Relaxed structures: Si/Si0.8125Ge0.1875 on Si0.6875Ge0.3125(001)

Each layer is strained to the substrate's lattice, and an alloy is one quasirandom cell.

A superlattice of the two layers (Ge9Si87), relaxed in r2SCAN:
96
Lattice="7.7782 0 0 0 7.7782 0 0 0 32.4694" pbc="T T T"
Si 0.011 3.892 0.682
Si 3.878 3.892 0.675
Si 0 7.774 0.682
Si 3.889 7.774 0.675
Si 5.832 0 2.022
Si 1.946 3.894 2.033
Si 5.832 3.888 2.013
Si 1.946 7.773 2.024
Si 1.945 1.943 3.366
Si 5.833 1.946 3.364
Si 1.945 5.835 3.375
Si 5.833 5.832 3.364
Si -0.001 1.944 4.709
Si 3.889 1.944 4.711
Si 3.891 5.834 4.713
Si 7.776 5.834 4.712
Si 3.89 0 6.056
Si 7.777 0 6.055
Si -0.001 3.889 6.055
Si 3.889 3.889 6.056
Si 1.944 0 7.4
Si 5.834 0 7.401
Si 1.944 3.889 7.4
Si 5.834 3.889 7.401
Si 1.944 1.945 8.745
Si 5.834 1.944 8.745
Si 1.944 5.833 8.745
Si 5.834 5.834 8.745
Si 0 1.945 10.089
Si 3.889 1.945 10.089
Si 0 5.834 10.09
Si 3.889 5.834 10.09
Si 0.001 0.001 11.434
Si 3.888 0.001 11.434
Si 3.891 3.889 11.434
Si 7.776 3.889 11.434
Si 1.945 0.002 12.782
Si 5.833 0.001 12.777
Si 1.945 3.887 12.773
Si 5.833 3.889 12.785
Si 5.833 1.94 14.128
Si 1.946 1.95 14.127
Si 1.946 5.829 14.116
Si 5.833 5.839 14.127
Si 0 1.945 15.472
Si 3.889 1.945 15.473
Si 0.006 5.834 15.465
Si 3.883 5.834 15.465
Si 3.908 3.894 16.809
Si 7.76 3.894 16.811
Si 0.029 7.775 16.811
Si 3.86 7.775 16.809
Si 1.947 -0.001 18.191
Ge 1.947 3.889 18.191
Si 5.832 3.912 18.165
Ge 5.832 7.754 18.164
Si 1.946 1.921 19.565
Ge 5.832 1.97 19.564
Si 5.833 5.81 19.553
Si 1.946 5.857 19.563
Si 0.025 1.944 20.925
Si 3.865 1.944 20.935
Si 3.894 5.833 20.905
Si 7.774 5.833 20.896
Si 0.004 3.896 22.251
Si 3.886 3.896 22.266
Si 3.894 7.77 22.267
Si 7.774 7.77 22.251
Si 5.843 -0.001 23.61
Si 1.937 3.918 23.594
Si 5.843 3.889 23.61
Si 1.937 7.75 23.594
Ge 1.918 1.948 24.955
Si 5.859 1.941 24.957
Si 1.919 5.83 24.955
Si 5.858 5.837 24.955
Si 0.003 5.834 26.324
Ge 3.885 5.834 26.325
Ge 3.916 1.945 26.355
Si 7.753 1.945 26.351
Si 3.913 3.899 27.725
Si 7.754 3.897 27.681
Si 0.023 7.771 27.681
Si 3.865 7.77 27.725
Ge 1.936 3.889 29.074
Si 5.842 3.92 29.062
Ge 5.842 7.746 29.061
Si 1.935 7.777 29.074
Si 1.938 1.921 30.448
Ge 5.839 1.97 30.449
Si 1.938 5.857 30.447
Si 5.84 5.81 30.458
Si 0.025 1.944 31.819
Si 3.863 1.944 31.808
Si 0.003 5.833 31.801
Si 3.886 5.833 31.789
